Relaxed structures: P63/mmc Ru(0001) on I41/a BaWO4(101)

12 cells of Ru(0001) on 2 of BaWO4(101), with [11-20] along [010]; the film is strained by +3.9% and −1.9% in the plane and −0.2% along its normal. The learned potential PET-MAD placed the film on the substrate, for up to three pairs of terminations. DFT then relaxed up to 6 Å on each side of the interface, with the rest of the substrate held and the rest of the film rigid, and the same atoms of each slab alone.

The interface (Ba16O64Ru72W16), relaxed in r2SCAN+rVV10:
168
Lattice="5.609 0 0 0 13.7558 0 0 0 46.08" pbc="T T F"
O 1.74 6.597 6.949
O 4.545 13.475 6.949
Ba 2.881 1.78 7.063
Ba 0.077 8.658 7.063
O 3.427 4.278 7.284
O 0.622 11.156 7.284
O 0.665 3.107 7.844
O 3.47 9.985 7.844
W 2.849 5.766 8.052
W 0.044 12.643 8.052
O 4.247 6.867 8.319
O 1.442 13.745 8.319
O 4.271 1.68 9.256
O 1.466 8.558 9.256
W 5.607 2.856 9.458
W 2.802 9.734 9.458
O 2.076 5.41 9.633
O 4.88 12.288 9.633
O 4.909 4.316 10.211
O 2.105 11.194 10.211
O 1.307 2.246 10.508
O 4.111 9.124 10.508
Ba 0.005 6.857 10.727
Ba 2.809 13.735 10.727
Ba 2.804 4.027 12.011
Ba 0 10.905 12.011
O 4.314 1.781 12.229
O 1.509 8.659 12.229
O 3.521 6.597 12.516
O 0.717 13.475 12.516
O 0.717 5.556 12.981
O 3.521 12.434 12.981
W 0 1.16 13.292
W 2.804 8.038 13.292
O 1.295 2.365 13.538
O 4.1 9.243 13.538
O 4.314 3.966 14.325
O 1.509 10.843 14.325
W 0 5.171 14.572
W 2.804 12.049 14.572
O 4.892 0.775 14.882
O 2.088 7.653 14.882
O 4.892 6.612 15.347
O 2.088 13.49 15.347
O 1.295 4.55 15.634
O 4.1 11.428 15.634
Ba 2.804 2.304 15.852
Ba 0 9.181 15.852
Ba 2.804 6.314 17.133
Ba 0 13.192 17.133
O 4.314 4.068 17.351
O 1.509 10.946 17.351
O 0.717 2.006 17.638
O 3.521 8.884 17.638
O 3.521 0.965 18.103
O 0.717 7.843 18.103
W 0 3.447 18.413
W 2.804 10.325 18.413
O 1.295 4.652 18.66
O 4.1 11.53 18.66
O 4.314 6.253 19.447
O 1.509 13.13 19.447
W 2.804 0.58 19.694
W 0 7.458 19.694
O 4.892 3.062 20.004
O 2.088 9.94 20.004
O 2.088 2.021 20.469
O 4.892 8.899 20.469
O 1.295 6.837 20.756
O 4.1 13.715 20.756
Ba 2.804 4.591 20.974
Ba 0 11.469 20.974
Ba 5.53 1.802 22.306
Ba 2.887 8.707 22.338
O 0.675 4.356 22.56
O 4.127 6.338 22.62
O 1.182 13.16 22.648
O 3.513 11.294 22.656
W 0.031 5.786 23.417
W 2.699 12.663 23.477
O 3.844 0.264 23.609
O 1.289 7.042 23.579
O 0.897 10.069 23.637
O 3.423 3.233 23.733
O 1.192 1.623 24.667
O 4.434 8.46 24.779
O 5.27 5.336 25.065
O 2.349 12.266 25.146
W 2.61 2.582 25.187
W 0.273 9.424 25.19
Ba 2.89 6.381 25.649
Ba 5.431 13.349 25.698
O 1.492 8.523 26.144
O 3.683 1.621 26.25
O 2.049 3.94 26.2
O 5.433 10.796 26.239
Ru 3.199 1.611 28.488
Ru 1.747 3.943 28.464
Ru 1.724 8.511 28.484
Ru 0.286 10.833 28.494
Ru 0.372 1.609 28.59
Ru 4.589 3.944 28.583
Ru 0.269 6.219 28.565
Ru 3.228 6.214 28.631
Ru 4.516 8.484 28.572
Ru 3.153 10.815 28.569
Ru 1.812 13.099 28.587
Ru 4.485 13.087 28.636
Ru 1.723 10.074 30.544
Ru 1.773 0.911 30.573
Ru 4.549 0.918 30.587
Ru 0.372 3.197 30.585
Ru 3.138 3.202 30.553
Ru 1.727 5.481 30.587
Ru 4.579 5.48 30.615
Ru 0.345 7.787 30.567
Ru 3.128 7.803 30.571
Ru 4.555 10.074 30.588
Ru 0.353 12.366 30.579
Ru 3.145 12.356 30.64
Ru 0.352 1.648 32.706
Ru 3.152 1.655 32.706
Ru 1.761 3.936 32.703
Ru 4.547 3.926 32.705
Ru 0.358 6.24 32.711
Ru 3.138 6.233 32.701
Ru 1.737 8.529 32.7
Ru 4.556 8.523 32.704
Ru 0.351 10.812 32.703
Ru 3.14 10.802 32.704
Ru 1.738 13.114 32.711
Ru 4.566 13.113 32.711
Ru 1.748 0.918 34.823
Ru 4.553 0.918 34.823
Ru 0.346 3.21 34.823
Ru 3.151 3.21 34.823
Ru 1.748 5.503 34.823
Ru 4.553 5.503 34.823
Ru 0.346 7.796 34.823
Ru 3.151 7.796 34.823
Ru 1.748 10.088 34.823
Ru 4.553 10.088 34.823
Ru 0.346 12.381 34.823
Ru 3.151 12.381 34.823
Ru 0.346 1.656 36.965
Ru 3.151 1.656 36.965
Ru 1.748 3.949 36.965
Ru 4.553 3.949 36.965
Ru 0.346 6.241 36.965
Ru 3.151 6.241 36.965
Ru 1.748 8.534 36.965
Ru 4.553 8.534 36.965
Ru 0.346 10.827 36.965
Ru 3.151 10.827 36.965
Ru 1.748 13.119 36.965
Ru 4.553 13.119 36.965
Ru 1.748 0.928 39.009
Ru 4.553 0.928 39.009
Ru 0.346 3.221 39.009
Ru 3.151 3.221 39.009
Ru 1.748 5.513 39.009
Ru 4.553 5.513 39.009
Ru 0.346 7.806 39.009
Ru 3.151 7.806 39.009
Ru 1.748 10.098 39.009
Ru 4.553 10.098 39.009
Ru 0.346 12.391 39.009
Ru 3.151 12.391 39.009

The strained slab of P63/mmc Ru(0001) alone (Ru72), relaxed in r2SCAN+rVV10:
72
Lattice="5.609 0 0 0 13.7558 0 0 0 24" pbc="T T F"
Ru 0.346 1.648 6.793
Ru 3.151 1.648 6.793
Ru 1.749 3.941 6.793
Ru 4.553 3.941 6.793
Ru 0.346 6.233 6.793
Ru 3.151 6.233 6.793
Ru 1.749 8.526 6.793
Ru 4.553 8.526 6.793
Ru 0.346 10.819 6.793
Ru 3.151 10.819 6.793
Ru 1.749 13.111 6.793
Ru 4.553 13.111 6.793
Ru 1.749 0.916 8.813
Ru 4.553 0.916 8.813
Ru 0.346 3.209 8.813
Ru 3.151 3.209 8.813
Ru 1.749 5.502 8.813
Ru 4.553 5.502 8.813
Ru 0.346 7.794 8.813
Ru 3.151 7.794 8.813
Ru 1.749 10.087 8.813
Ru 4.553 10.087 8.813
Ru 0.346 12.38 8.813
Ru 3.151 12.38 8.813
Ru 0.346 1.656 10.936
Ru 3.151 1.656 10.936
Ru 1.749 3.949 10.936
Ru 4.553 3.949 10.936
Ru 0.346 6.241 10.936
Ru 3.151 6.241 10.936
Ru 1.749 8.534 10.936
Ru 4.553 8.534 10.936
Ru 0.346 10.827 10.936
Ru 3.151 10.827 10.936
Ru 1.749 13.119 10.936
Ru 4.553 13.119 10.936
Ru 1.749 0.923 13.053
Ru 4.553 0.923 13.053
Ru 0.346 3.216 13.053
Ru 3.151 3.216 13.053
Ru 1.749 5.508 13.053
Ru 4.553 5.508 13.053
Ru 0.346 7.801 13.053
Ru 3.151 7.801 13.053
Ru 1.749 10.094 13.053
Ru 4.553 10.094 13.053
Ru 0.346 12.386 13.053
Ru 3.151 12.386 13.053
Ru 0.346 1.662 15.195
Ru 3.151 1.662 15.195
Ru 1.748 3.954 15.195
Ru 4.553 3.954 15.195
Ru 0.346 6.247 15.195
Ru 3.151 6.247 15.195
Ru 1.749 8.54 15.195
Ru 4.553 8.54 15.195
Ru 0.346 10.832 15.195
Ru 3.151 10.832 15.195
Ru 1.749 13.125 15.195
Ru 4.553 13.125 15.195
Ru 1.749 0.933 17.239
Ru 4.553 0.933 17.239
Ru 0.346 3.226 17.239
Ru 3.151 3.226 17.239
Ru 1.749 5.519 17.239
Ru 4.553 5.519 17.239
Ru 0.346 7.811 17.239
Ru 3.151 7.811 17.239
Ru 1.749 10.104 17.239
Ru 4.553 10.104 17.239
Ru 0.346 12.396 17.239
Ru 3.151 12.396 17.239
